Relaxed point defects in ClK3Br2 (I4/mmm)

Each is one defect in a periodic cell, named by the atoms that it adds and removes. Nearby atoms may have rearranged, and its site needn't be the most stable one. Unless it was free, the lattice is the bulk crystal's, which may come from another functional.

One interstitial H atom (Br18Cl9HK27, charge +1), loosely relaxed in r2SCAN:
55
Lattice="-6.9084 -6.9084 -9.7476 -6.9084 6.9084 -9.7476 6.9084 -6.9084 -9.7476" pbc="T T T"
K -6.856 -6.907 -26.022
Br -6.862 -6.91 -22.76
Br -2.356 -6.909 -22.786
K -4.614 -4.565 -22.718
Cl -0.141 -9.137 -19.51
K -6.897 -6.904 -19.492
K -2.397 -6.905 -19.541
Cl -0.138 -4.677 -19.511
Cl -4.657 -4.637 -19.515
K -6.869 -2.442 -19.514
K -2.467 -2.438 -19.491
Cl -12.971 -0.027 -19.502
Cl -4.671 0.001 -19.489
K -0.067 -9.187 -16.305
Br -2.383 -6.909 -16.303
K -4.639 -4.566 -16.31
K -0.068 -4.628 -16.306
Br -6.982 -2.276 -16.295
Br -2.299 -2.255 -16.281
K -9.299 0.002 -16.272
K -4.653 0 -16.301
Br -2.3 2.257 -16.28
Br -6.887 -6.909 -16.224
Br 2.252 -6.907 -16.234
K -2.373 -6.908 -13.068
Br -0.054 -9.183 -12.985
Br 4.633 -9.165 -12.951
K -6.838 -6.907 -12.966
Br -0.054 -4.632 -12.985
Br -4.604 -4.547 -12.989
K -6.952 -2.278 -12.97
K -2.285 -2.254 -12.959
K 2.295 -2.343 -12.972
Br -4.628 0.001 -12.986
K -6.955 2.278 -12.972
K -2.283 2.254 -12.958
Br -4.604 4.547 -12.988
K 2.277 -6.908 -12.921
Br 4.632 -4.65 -12.949
H -4.48 -6.855 -9.807
Cl -2.947 -6.937 -9.811
K 0.04 -4.468 -9.767
K -4.635 -4.113 -9.768
Cl 2.254 -2.272 -9.768
K -4.637 4.089 -9.77
K 4.447 -4.474 -9.742
Cl -2.248 -2.209 -9.745
K -4.655 0 -9.734
Cl -2.254 2.213 -9.743
Br -4.624 -4.546 -6.551
K 2.27 -2.341 -6.562
Br -4.624 4.549 -6.555
Br -0.073 -4.63 -6.549
K -2.307 -2.254 -6.53
K -2.306 2.255 -6.53
